Relaxed point defects in WSi2 (P6222)

Each is one defect in a periodic cell, named by the atoms that it adds and removes. Nearby atoms may have rearranged, and its site needn't be the most stable one. Unless it was free, the lattice is the bulk crystal's, which may come from another functional.

One W vacancy (Si48W23, charge -6), relaxed in r2SCAN:
71
Lattice="0 -7.932 -6.6092 0 -7.932 6.6092 -9.1591 0 -6.6092" pbc="T T T"
Si -7.919 -8.604 -11.326
Si -8.039 -7.291 -8.868
W -5.772 -5.996 -8.879
Si -8.002 -4.573 -8.861
W -8.001 -9.887 -8.831
Si -5.727 -8.555 -8.843
Si -8.983 -14.896 -6.676
W -2.316 -7.988 -6.655
Si -4.556 -6.622 -6.674
Si -6.896 -5.315 -6.674
Si -6.855 -13.205 -6.602
W -4.581 -11.91 -6.579
W -9.157 -11.783 -6.553
Si -6.883 -10.608 -6.609
Si -9.146 -9.237 -6.559
Si -4.578 -9.24 -6.649
W -6.864 -7.943 -6.608
Si -6.91 -2.878 -6.449
Si -5.769 -15.226 -4.567
W -8.012 -13.926 -4.503
W -5.68 -9.878 -4.486
Si -1.097 -7.304 -4.469
Si -5.687 -7.24 -4.482
W -3.397 -5.964 -4.464
Si -5.749 -12.5 -4.365
Si -3.427 -11.249 -4.365
W -1.165 -9.955 -4.368
Si -3.432 -8.574 -4.411
W -7.96 -5.949 -4.414
Si -5.71 -4.6 -4.429
Si -1.148 -4.639 -4.435
Si -3.41 -3.326 -4.424
W -5.717 -2.017 -4.38
Si -8.013 -11.167 -4.266
Si -8.032 -3.332 -4.342
Si -7.937 -8.632 -4.206
Si -5.601 -8.443 -2.377
Si -3.453 -15.27 -2.231
Si -3.448 -12.51 -2.195
Si -1.179 -11.229 -2.151
W -3.429 -9.866 -2.169
Si -1.106 -8.571 -2.197
Si -3.422 -7.246 -2.182
Si -7.917 -6.954 -2.201
W -1.151 -5.983 -2.242
W -5.644 -5.816 -2.227
Si -3.395 -4.604 -2.218
Si -1.146 -3.354 -2.197
Si -5.715 -3.287 -2.189
W -3.484 -2.028 -2.216
W -1.092 -13.83 -2.147
Si -6.036 -10.937 -2.132
Si -7.97 -4.531 -2.138
W -7.535 -8.891 -1.069
Si -5.027 -9.124 -0.094
Si -2.256 -13.174 -0.009
W -4.576 -11.93 -0.031
Si -2.326 -10.523 0.036
Si -4.614 -6.668 0.013
Si -0.005 -6.677 0.016
Si -2.325 -5.319 0.009
W -0.101 -4.105 0.047
Si -2.367 -2.746 -0.017
Si -0.26 -1.588 0.028
W -2.247 -7.899 0.053
Si -3.47 -8.598 2.19
Si -1.184 -4.649 2.249
W -1.132 -9.911 2.283
Si -1.11 -7.302 2.291
W -3.388 -5.944 2.27
Si -0.768 -8.569 4.485

One interstitial W atom (Si48W25, charge -2, atomic moments summing to 1.7 μB), loosely relaxed in r2SCAN:
73
Lattice="0 -7.932 -6.6092 0 -7.932 6.6092 -9.1591 0 -6.6092" pbc="T T T"
Si -7.943 -8.452 -11.045
W -8.367 -5.941 -10.712
W -8.04 -9.941 -8.828
Si -8.031 -4.556 -8.755
Si -8.106 -7.346 -8.737
W -5.78 -5.919 -8.706
Si -5.763 -8.75 -8.643
Si -6.963 -13.128 -7.081
W -4.579 -11.87 -6.628
Si -6.879 -10.625 -6.57
Si -4.56 -9.272 -6.594
W -6.9 -7.981 -6.572
W -2.313 -7.952 -6.635
Si -4.585 -6.668 -6.637
Si -6.925 -5.259 -6.607
W -4.605 -3.959 -6.601
Si -6.926 -2.632 -6.619
Si -9.154 -1.268 -6.623
Si -9.1 -14.561 -6.549
W -6.207 -13.84 -5.067
Si -3.245 -11.189 -4.483
Si -5.708 -7.302 -4.463
W -8.058 -5.968 -4.456
W -3.451 -5.973 -4.469
Si -5.78 -4.624 -4.457
Si -8.015 -3.274 -4.463
Si -7.945 -11.367 -4.411
W -5.716 -9.868 -4.395
W -1.136 -9.904 -4.437
Si -8.07 -8.619 -4.415
Si -3.461 -8.58 -4.413
Si -1.234 -7.301 -4.406
Si -1.256 -4.613 -4.393
Si -3.44 -3.355 -4.417
W -5.747 -2.041 -4.438
Si -5.382 -15.574 -3.981
Si -5.215 -12.188 -3.985
W -5.699 -5.97 -2.368
Si -8.117 -4.576 -2.372
W -8.097 -9.946 -2.264
Si -5.652 -8.575 -2.27
Si -8.108 -7.306 -2.256
Si -3.471 -15.244 -2.216
W -1.182 -13.899 -2.231
Si -3.43 -12.573 -2.185
Si -1.204 -11.256 -2.205
W -3.414 -9.943 -2.219
Si -1.137 -8.611 -2.214
Si -3.457 -7.29 -2.226
Si -3.438 -4.635 -2.204
Si -5.782 -3.358 -2.226
Si -1.194 -3.336 -2.224
W -3.456 -2.004 -2.231
Si -5.836 -11.16 -2.061
W -1.283 -5.977 -2.11
W -6.86 -8.025 -0.245
Si -4.597 -6.676 -0.124
Si -2.273 -2.658 -0.075
Si -2.305 -13.223 -0.015
W -0.006 -11.927 -0.023
Si -2.312 -10.623 -0.018
Si -0.034 -9.266 -0.01
Si -4.598 -9.232 -0.028
W -2.31 -7.999 -0.012
Si -0.039 -6.672 -0.003
Si -2.331 -5.256 -0.014
W -0.026 -3.952 0.002
Si -3.347 -8.672 2.148
W -3.342 -5.929 2.145
W -1.171 -9.947 2.165
Si -1.144 -7.31 2.182
Si -1.153 -4.63 2.184
Si -1.145 -8.605 4.399

One interstitial W atom (Si48W25, charge -4), loosely relaxed in r2SCAN:
73
Lattice="0 -7.932 -6.6092 0 -7.932 6.6092 -9.1591 0 -6.6092" pbc="T T T"
Si -7.978 -8.471 -11.048
W -8.383 -5.971 -10.763
W -8.063 -9.922 -8.859
Si -8.094 -7.325 -8.759
Si -8.04 -4.592 -8.778
Si -5.746 -8.702 -8.689
W -5.755 -5.965 -8.724
Si -6.936 -13.033 -7.091
Si -9.061 -14.585 -6.55
Si -6.896 -10.596 -6.595
Si -4.572 -9.283 -6.619
W -6.897 -7.982 -6.578
W -2.31 -7.964 -6.621
Si -4.579 -6.674 -6.632
Si -6.918 -5.261 -6.62
W -4.604 -3.957 -6.597
Si -6.923 -2.643 -6.642
Si -9.152 -1.297 -6.628
W -6.198 -13.771 -5.091
Si -3.269 -11.163 -4.505
Si -5.705 -7.318 -4.469
W -8.064 -5.964 -4.478
W -3.455 -5.97 -4.471
Si -5.785 -4.623 -4.46
Si -8.021 -3.285 -4.469
Si -7.916 -11.394 -4.436
W -5.687 -9.884 -4.393
W -1.158 -9.923 -4.431
Si -8.087 -8.607 -4.42
Si -3.459 -8.585 -4.407
Si -1.245 -7.3 -4.401
Si -1.247 -4.611 -4.388
Si -3.436 -3.342 -4.418
W -5.744 -2.043 -4.423
Si -5.388 -15.551 -4.085
Si -5.142 -12.209 -4.007
W -5.74 -5.983 -2.398
Si -8.128 -4.589 -2.367
W -8.1 -9.98 -2.303
Si -5.658 -8.59 -2.26
Si -5.821 -3.325 -2.261
Si -3.455 -15.311 -2.159
Si -1.188 -11.243 -2.199
W -3.405 -9.926 -2.203
Si -1.159 -8.597 -2.205
Si -8.076 -7.304 -2.238
Si -3.48 -7.269 -2.214
Si -3.422 -4.628 -2.244
Si -1.186 -3.341 -2.226
W -3.411 -1.986 -2.248
W -1.091 -13.882 -2.149
Si -3.364 -12.535 -2.115
Si -5.823 -11.187 -2.086
W -1.296 -5.966 -2.096
W -6.87 -8.104 -0.22
W -4.659 -3.905 -0.21
Si -4.631 -6.623 -0.101
Si -2.293 -2.678 -0.091
Si -2.28 -13.211 0.01
W -0.01 -11.882 -0.01
Si -2.303 -10.61 -0.008
Si -0.031 -9.264 -0.011
Si -4.601 -9.21 -0.013
W -2.323 -7.955 -0.001
Si -0.058 -6.674 -0.002
Si -2.434 -5.286 0.038
W -0.037 -3.963 0.001
W -1.173 -9.942 2.159
Si -3.333 -8.651 2.18
Si -1.148 -7.3 2.224
Si -1.167 -4.673 2.204
W -3.346 -6.036 2.451
Si -1.131 -8.614 4.406

One interstitial W atom (Si48W25, charge -1, atomic moments summing to 0.9 μB), loosely relaxed in r2SCAN:
73
Lattice="0 -7.932 -6.6092 0 -7.932 6.6092 -9.1591 0 -6.6092" pbc="T T T"
Si -7.913 -8.439 -11.05
W -8.356 -5.926 -10.737
W -8.036 -9.931 -8.834
Si -8.102 -7.33 -8.753
W -5.745 -5.932 -8.763
Si -8.023 -4.557 -8.764
Si -5.767 -8.782 -8.623
Si -6.968 -13.115 -7.063
Si -9.105 -14.561 -6.557
W -4.591 -11.894 -6.614
Si -6.889 -10.624 -6.572
Si -4.559 -9.267 -6.583
W -6.9 -7.951 -6.585
W -2.314 -7.954 -6.626
Si -4.582 -6.66 -6.649
Si -6.911 -5.266 -6.62
W -4.598 -3.963 -6.621
Si -6.923 -2.648 -6.632
Si -9.152 -1.27 -6.609
W -6.199 -13.929 -5.083
Si -3.271 -11.189 -4.452
Si -5.713 -7.282 -4.468
W -8.053 -5.961 -4.452
W -3.453 -5.965 -4.476
Si -5.773 -4.625 -4.462
Si -8.017 -3.276 -4.467
Si -7.983 -11.34 -4.412
W -5.733 -9.852 -4.407
W -1.14 -9.916 -4.433
Si -8.07 -8.604 -4.416
Si -3.461 -8.573 -4.412
Si -1.223 -7.299 -4.406
Si -1.261 -4.608 -4.393
Si -3.442 -3.36 -4.417
W -5.735 -2.054 -4.443
Si -5.321 -12.179 -4.059
Si -5.344 -15.61 -3.935
W -5.704 -5.96 -2.367
Si -8.11 -4.576 -2.368
W -8.092 -9.953 -2.262
Si -5.65 -8.568 -2.275
Si -8.104 -7.3 -2.255
Si -3.454 -15.27 -2.196
W -1.17 -13.901 -2.222
Si -3.402 -12.543 -2.181
Si -1.194 -11.249 -2.203
W -3.411 -9.925 -2.225
Si -1.139 -8.6 -2.214
Si -3.453 -7.278 -2.239
Si -3.44 -4.639 -2.202
Si -5.781 -3.364 -2.232
Si -1.193 -3.341 -2.215
W -3.462 -2.018 -2.215
Si -5.819 -11.154 -2.08
W -1.284 -5.972 -2.118
W -6.863 -8.033 -0.251
Si -4.588 -6.679 -0.142
Si -2.278 -2.676 -0.059
Si -2.303 -13.218 -0.017
W -0.009 -11.911 -0.022
Si -2.309 -10.618 -0.018
Si -0.033 -9.253 -0.012
Si -4.6 -9.235 -0.035
W -2.309 -7.967 0.005
Si -0.036 -6.656 -0.007
Si -2.347 -5.271 0.002
W -0.031 -3.967 0.001
Si -3.339 -8.7 2.142
W -1.171 -9.943 2.17
Si -1.143 -7.302 2.197
W -3.394 -5.943 2.238
Si -1.16 -4.636 2.191
Si -1.136 -8.609 4.411

One interstitial W atom (Si48W25, charge -3, atomic moments summing to 0.8 μB), loosely relaxed in r2SCAN:
73
Lattice="0 -7.932 -6.6092 0 -7.932 6.6092 -9.1591 0 -6.6092" pbc="T T T"
Si -7.983 -8.483 -11.048
W -8.363 -5.967 -10.788
W -8.039 -9.937 -8.831
Si -8.091 -7.327 -8.762
Si -8.045 -4.588 -8.788
Si -5.761 -8.726 -8.663
W -5.784 -5.935 -8.697
Si -7.016 -13.189 -7.058
Si -9.138 -14.59 -6.573
Si -6.871 -10.638 -6.571
Si -4.565 -9.28 -6.599
W -6.899 -7.994 -6.568
W -2.326 -7.959 -6.641
Si -4.59 -6.677 -6.632
Si -6.928 -5.257 -6.612
W -4.609 -3.957 -6.597
Si -6.934 -2.629 -6.616
W -6.141 -13.743 -5.059
Si -3.212 -11.179 -4.489
Si -5.711 -7.31 -4.457
W -8.057 -5.969 -4.459
W -3.454 -5.975 -4.469
Si -5.782 -4.625 -4.454
Si -8.014 -3.279 -4.459
Si -7.925 -11.383 -4.426
W -5.711 -9.87 -4.383
W -1.126 -9.898 -4.434
Si -8.078 -8.623 -4.417
Si -3.462 -8.58 -4.411
Si -1.242 -7.296 -4.406
Si -1.251 -4.619 -4.395
Si -3.441 -3.352 -4.417
W -5.753 -2.034 -4.432
Si -5.418 -15.551 -4.036
Si -5.138 -12.168 -3.922
W -5.713 -5.975 -2.362
Si -8.113 -4.577 -2.362
W -8.11 -9.961 -2.28
Si -5.652 -8.576 -2.255
Si -8.117 -7.319 -2.255
Si -3.485 -15.253 -2.219
W -1.17 -13.895 -2.212
Si -3.402 -12.565 -2.163
Si -1.197 -11.248 -2.201
W -3.404 -9.936 -2.211
Si -1.131 -8.606 -2.209
Si -3.461 -7.283 -2.215
Si -3.437 -4.636 -2.2
Si -5.785 -3.358 -2.214
Si -1.199 -3.337 -2.231
W -3.458 -2.003 -2.242
W -1.275 -5.973 -2.114
Si -5.855 -11.16 -2.047
W -6.887 -8.041 -0.233
Si -4.613 -6.672 -0.112
Si -2.273 -2.658 -0.084
Si -2.308 -13.221 -0.009
W -0.011 -11.917 -0.026
Si -2.315 -10.616 -0.016
Si -0.031 -9.269 -0.011
Si -4.606 -9.216 -0.019
W -2.313 -7.988 -0.008
Si -0.034 -6.684 -0.008
Si -2.326 -5.268 -0.011
W -0.022 -3.95 -0.006
W -4.551 -3.925 -0.025
Si -0.005 -1.281 -0.034
W -1.177 -9.952 2.157
Si -3.354 -8.648 2.16
Si -1.146 -7.293 2.185
W -3.299 -5.904 2.192
Si -1.135 -4.631 2.183
Si -1.151 -8.607 4.385

One interstitial Si atom (Si49W24, charge -4), loosely relaxed in r2SCAN:
73
Lattice="0 -7.932 -6.6092 0 -7.932 6.6092 -9.1591 0 -6.6092" pbc="T T T"
Si -8.285 -8.039 -11.615
Si -7.738 -9.551 -10.315
Si -5.81 -8.642 -8.832
W -5.721 -5.966 -8.836
Si -7.936 -4.55 -8.767
Si -8.056 -7.315 -8.741
W -8.024 -9.92 -8.165
Si -6.811 -2.647 -6.765
W -2.297 -7.845 -6.713
Si -4.57 -6.594 -6.664
Si -4.636 -9.157 -6.63
Si -6.825 -5.278 -6.631
Si -6.898 -13.337 -6.52
W -9.153 -11.996 -6.465
W -6.871 -7.802 -6.474
Si -6.781 -10.783 -6.399
W -1.156 -9.874 -4.661
Si -7.981 -3.478 -4.735
W -5.562 -1.995 -4.67
Si -5.854 -15.229 -4.513
Si -3.422 -8.569 -4.482
W -3.429 -5.92 -4.468
Si -3.423 -3.282 -4.461
Si -5.771 -12.579 -4.389
Si -3.395 -11.224 -4.435
W -5.659 -9.899 -4.384
Si -8.02 -8.522 -4.369
Si -5.647 -7.23 -4.42
Si -1.238 -7.232 -4.386
W -8.039 -5.866 -4.395
Si -1.211 -4.596 -4.368
Si -5.69 -4.549 -4.426
Si -8.003 -11.225 -4.343
W -8.078 -13.73 -4.178
Si -3.537 -15.206 -2.251
W -1.133 -13.801 -2.267
W -8.033 -9.876 -2.278
Si -5.591 -8.557 -2.299
Si -8.063 -7.205 -2.266
W -5.674 -5.9 -2.29
Si -3.343 -12.51 -2.245
Si -5.723 -11.269 -2.25
Si -1.009 -11.134 -2.23
W -3.317 -9.874 -2.25
Si -1.076 -8.624 -2.18
Si -3.409 -7.238 -2.226
W -1.241 -5.948 -2.195
Si -3.465 -4.602 -2.222
Si -1.238 -3.306 -2.245
Si -5.784 -3.243 -2.161
W -3.518 -1.977 -2.192
Si -7.963 -4.518 -2.147
W -6.759 -7.928 -0.291
Si -0.061 -1.309 -0.206
Si -0.015 -14.446 -0.084
W -4.546 -11.914 -0.108
Si -4.49 -9.17 -0.129
W -0.036 -3.972 -0.13
Si -2.346 -2.677 -0.07
Si -2.276 -13.175 -0.047
Si -2.234 -10.613 -0.028
W -2.296 -7.858 0.025
Si -4.595 -6.61 -0.024
Si -0.004 -6.556 -0.027
Si -2.325 -5.258 -0.006
W -4.574 -4.008 0.039
Si -0.093 -9.033 0.213
W -1.199 -9.869 2.237
Si -3.475 -8.548 2.164
Si -1.157 -7.201 2.193
W -3.445 -5.922 2.199
Si -1.145 -4.521 2.184
Si -1.139 -8.488 4.349

W in place of one Si atom (Si47W25, charge -3, atomic moments summing to 0.8 μB), loosely relaxed in r2SCAN:
72
Lattice="0 -7.932 -6.6092 0 -7.932 6.6092 -9.1591 0 -6.6092" pbc="T T T"
Si -8.039 -8.573 -11.035
W -7.998 -9.906 -8.837
Si -5.715 -8.595 -8.806
Si -8.048 -7.303 -8.811
W -5.727 -5.949 -8.816
Si -7.985 -4.619 -8.8
Si -6.957 -13.29 -6.628
W -4.58 -11.889 -6.596
W -9.152 -11.765 -6.563
Si -6.866 -10.612 -6.613
Si -4.603 -9.253 -6.61
Si -9.158 -9.222 -6.618
W -2.381 -7.987 -6.626
W -6.879 -7.926 -6.593
Si -4.574 -6.655 -6.617
Si -9.151 -6.631 -6.605
Si -6.872 -5.276 -6.604
W -9.154 -3.995 -6.604
Si -6.847 -2.672 -6.585
Si -9.114 -1.204 -6.597
Si -1.092 -7.252 -4.492
Si -5.678 -15.236 -4.386
Si -5.763 -12.555 -4.427
Si -8.006 -11.226 -4.391
Si -3.43 -11.246 -4.411
W -5.74 -9.906 -4.393
W -1.141 -9.927 -4.423
Si -8.036 -8.576 -4.384
Si -3.447 -8.567 -4.395
Si -5.698 -7.284 -4.393
W -8.001 -5.952 -4.388
W -3.433 -5.939 -4.414
Si -5.729 -4.611 -4.4
Si -1.15 -4.629 -4.408
Si -7.99 -3.33 -4.394
Si -3.412 -3.313 -4.408
W -5.682 -2.016 -4.396
W -8.006 -13.862 -4.336
W -1.266 -13.828 -2.338
Si -3.496 -15.223 -2.244
Si -3.433 -12.539 -2.21
Si -5.76 -11.256 -2.205
Si -1.184 -11.233 -2.217
W -8.015 -9.938 -2.184
W -3.436 -9.902 -2.215
Si -5.698 -8.584 -2.182
Si -1.114 -8.565 -2.226
Si -7.96 -7.314 -2.19
Si -3.449 -7.273 -2.193
W -1.155 -5.959 -2.203
W -5.687 -5.944 -2.203
Si -3.408 -4.607 -2.208
Si -5.75 -3.323 -2.194
Si -1.18 -3.31 -2.199
W -3.465 -1.996 -2.203
Si -8.043 -4.68 -2.15
W -0.058 -14.541 -0.268
Si -2.275 -13.166 0
W -4.57 -11.903 -0.005
Si -2.264 -10.579 0.004
Si -4.557 -9.241 0
W -2.266 -7.939 0.006
Si -4.571 -6.655 0.002
Si -2.3 -5.264 -0.021
Si -2.286 -2.66 -0.019
W -6.75 -8.01 0.079
Si -1.183 -4.59 2.15
W -1.158 -9.886 2.237
Si -3.437 -8.593 2.203
Si -1.124 -7.312 2.217
W -3.469 -5.945 2.154
Si -1.069 -8.534 4.49

W in place of one Si atom (Si47W25, charge -5, atomic moments summing to 2.4 μB), loosely relaxed in r2SCAN:
72
Lattice="0 -7.932 -6.6092 0 -7.932 6.6092 -9.1591 0 -6.6092" pbc="T T T"
Si -8.071 -8.518 -11.083
W -7.968 -9.864 -8.866
Si -5.72 -8.594 -8.815
Si -8.043 -7.33 -8.772
W -5.671 -5.945 -8.748
Si -7.972 -4.576 -8.722
W -2.398 -8.029 -6.665
Si -7.016 -13.259 -6.625
W -4.596 -11.886 -6.593
Si -6.903 -10.606 -6.616
Si -4.614 -9.263 -6.618
W -6.881 -7.934 -6.577
Si -4.564 -6.67 -6.603
Si -9.149 -6.627 -6.591
Si -6.868 -5.27 -6.578
W -4.581 -3.957 -6.599
Si -6.852 -2.661 -6.6
Si -1.014 -4.734 -4.527
Si -5.693 -15.218 -4.366
Si -5.762 -12.56 -4.404
Si -8.047 -11.28 -4.418
Si -3.437 -11.252 -4.409
W -5.749 -9.911 -4.386
W -1.156 -9.929 -4.418
Si -8.033 -8.571 -4.356
Si -3.464 -8.582 -4.414
Si -5.712 -7.272 -4.384
Si -1.207 -7.309 -4.361
W -8 -5.959 -4.386
W -3.441 -5.954 -4.41
Si -5.725 -4.604 -4.398
Si -7.982 -3.303 -4.408
Si -3.378 -3.343 -4.428
W -5.687 -1.998 -4.42
W -7.922 -13.872 -4.152
W -1.2 -13.869 -2.289
Si -1.222 -11.221 -2.256
Si -3.481 -15.228 -2.217
Si -3.424 -12.561 -2.19
Si -5.76 -11.25 -2.2
W -8.035 -9.926 -2.184
W -3.458 -9.9 -2.219
Si -5.716 -8.573 -2.191
Si -1.108 -8.581 -2.201
Si -3.468 -7.272 -2.19
W -1.173 -5.957 -2.168
W -5.701 -5.923 -2.195
Si -7.981 -4.608 -2.218
Si -3.42 -4.617 -2.212
Si -5.746 -3.3 -2.205
Si -1.175 -3.348 -2.227
W -3.473 -2.01 -2.236
Si -8.116 -7.246 -2.045
W -0.067 -11.701 -0.188
Si -2.239 -13.18 -0.032
Si -2.293 -10.58 -0.019
Si -4.57 -9.236 -0.001
Si -0.007 -9.211 0.001
W -6.768 -7.997 0.021
W -2.281 -7.931 0.018
Si -4.593 -6.646 0.008
Si -2.321 -5.251 -0.005
W -0.011 -3.985 0.038
Si -2.296 -2.664 -0.043
Si -0.012 -1.173 -0.012
W -0.068 -14.457 0.276
W -1.143 -9.923 2.217
Si -3.448 -8.588 2.197
Si -1.119 -7.313 2.209
W -3.461 -5.94 2.175
Si -1.182 -4.612 2.194
Si -1.118 -8.585 4.431

One interstitial Si atom (Si109W54, charge +4), relaxed in r2SCAN:
163
Lattice="0 0 13.2184 13.7386 0 0 6.8693 11.898 0" pbc="T T T"
Si 2.38 2.717 0.019
W 4.589 3.97 0.003
W 9.161 3.957 0.007
Si 11.44 5.265 0
Si 9.167 6.635 0
W 11.445 7.945 0.007
W 16.017 7.933 0.002
Si 18.226 9.181 0.019
Si -0.001 0.001 1.1
Si 3.542 0.701 2.182
Si 8.018 0.651 2.203
W 1.178 1.974 2.217
W 5.729 1.992 2.2
W 10.277 1.993 2.204
Si 3.433 3.338 2.23
Si 7.973 3.339 2.203
Si 12.576 3.31 2.208
Si 5.747 4.619 2.208
Si 10.33 4.621 2.203
Si 14.918 4.625 2.215
W 12.602 5.944 2.195
W 8.004 5.958 2.195
W 17.171 5.951 2.205
Si 5.688 7.275 2.214
Si 10.277 7.279 2.202
Si 14.86 7.28 2.208
Si 8.031 8.589 2.209
Si 12.634 8.561 2.204
Si 17.173 8.562 2.23
W 10.33 9.907 2.205
W 14.876 9.909 2.201
W 19.427 9.926 2.215
Si 12.59 11.248 2.204
Si 17.067 11.199 2.183
Si 12.213 0.616 2.532
Si 8.398 11.29 2.532
Si 10.238 0.639 4.449
Si 5.715 0.653 4.41
W 3.448 1.992 4.418
W 8.011 1.99 4.401
Si 5.746 3.325 4.415
Si 10.309 3.342 4.418
Si 14.917 3.339 4.418
Si 3.421 4.622 4.42
Si 7.989 4.617 4.407
Si 12.574 4.625 4.409
W 10.305 5.95 4.398
W 14.885 5.949 4.408
W 5.723 5.95 4.406
Si 8.034 7.274 4.41
Si 12.618 7.282 4.408
Si 17.186 7.278 4.419
Si 5.69 8.56 4.416
Si 10.299 8.557 4.418
Si 14.862 8.574 4.414
W 12.598 9.911 4.402
W 17.16 9.909 4.418
Si 14.893 11.247 4.41
Si 10.368 11.261 4.45
Si 1.124 0.715 4.497
W 12.596 2.013 4.455
W 8.015 9.888 4.453
Si 19.483 11.185 4.495
W 2.294 0.004 6.615
W 6.869 0.003 6.604
W 11.443 0.001 6.614
Si 4.589 1.301 6.611
Si 9.144 1.308 6.621
Si 13.731 1.311 6.641
Si 2.297 2.68 6.617
Si 6.867 2.673 6.609
Si 11.432 2.688 6.621
W 4.581 3.972 6.612
W 9.154 3.974 6.609
W 13.741 3.978 6.617
Si 6.867 5.265 6.608
Si 11.447 5.273 6.608
Si 16.03 5.273 6.611
Si 4.577 6.628 6.61
Si 9.159 6.627 6.609
Si 13.74 6.635 6.609
W 6.865 7.923 6.615
W 11.451 7.928 6.611
W 16.027 7.93 6.612
Si 9.176 9.213 6.622
Si 13.739 9.227 6.61
Si 18.31 9.219 6.617
Si 6.876 10.591 6.64
Si 11.463 10.592 6.622
Si 16.017 10.599 6.611
Si 3.469 0.648 8.802
Si 8.027 0.65 8.807
Si 12.608 0.661 8.776
W 1.148 1.987 8.805
W 5.728 1.983 8.808
W 10.293 1.986 8.803
Si 3.422 3.327 8.808
Si 7.992 3.318 8.809
Si 12.565 3.345 8.797
Si 5.748 4.61 8.809
Si 10.319 4.619 8.809
Si 14.903 4.633 8.799
W 8.016 5.944 8.811
W 17.171 5.95 8.815
W 12.59 5.957 8.811
Si 5.705 7.267 8.797
Si 10.289 7.28 8.811
Si 14.86 7.29 8.811
Si 8.042 8.556 8.797
Si 12.615 8.581 8.81
Si 17.186 8.573 8.808
W 10.313 9.915 8.806
W 14.877 9.917 8.808
W 19.458 9.914 8.802
Si 8 11.239 8.777
Si 12.58 11.25 8.808
Si 17.139 11.25 8.801
Si 1.181 0.613 10.925
Si 19.426 11.287 10.924
Si 5.714 0.649 11.003
Si 10.257 0.646 11.004
W 3.448 1.993 11.003
W 8.014 1.983 11.012
W 12.569 1.998 10.965
Si 5.75 3.318 11.008
Si 10.313 3.325 11.011
Si 14.933 3.354 10.972
Si 3.424 4.62 11.012
Si 7.994 4.607 11.014
Si 12.56 4.638 11.003
W 5.726 5.942 11.018
W 10.305 5.95 11.023
W 14.882 5.958 11.02
Si 8.047 7.261 11.003
Si 12.613 7.291 11.015
Si 17.183 7.28 11.012
Si 5.674 8.545 10.971
Si 10.294 8.574 11.011
Si 14.857 8.581 11.008
W 8.039 9.901 10.967
W 12.595 9.917 11.014
W 17.161 9.908 11.001
Si 10.349 11.253 11.007
Si 14.893 11.25 11.002
Si 13.973 1.629 12.885
Si 6.63 10.27 12.886
W 2.299 0.033 13.203
W 6.869 0.002 13.215
Si 4.605 1.308 13.19
Si 9.141 1.294 13.205
Si 6.876 2.668 13.211
Si 11.455 2.661 13.21
W 13.745 3.993 13.214
Si 6.875 5.239 13.216
Si 16.034 5.281 13.216
Si 4.573 6.617 13.215
Si 13.731 6.661 13.216
W 6.86 7.906 13.213
Si 9.151 9.238 13.21
Si 13.732 9.232 13.211
Si 11.465 10.606 13.206
Si 16.002 10.592 13.189
W 18.306 11.868 13.203
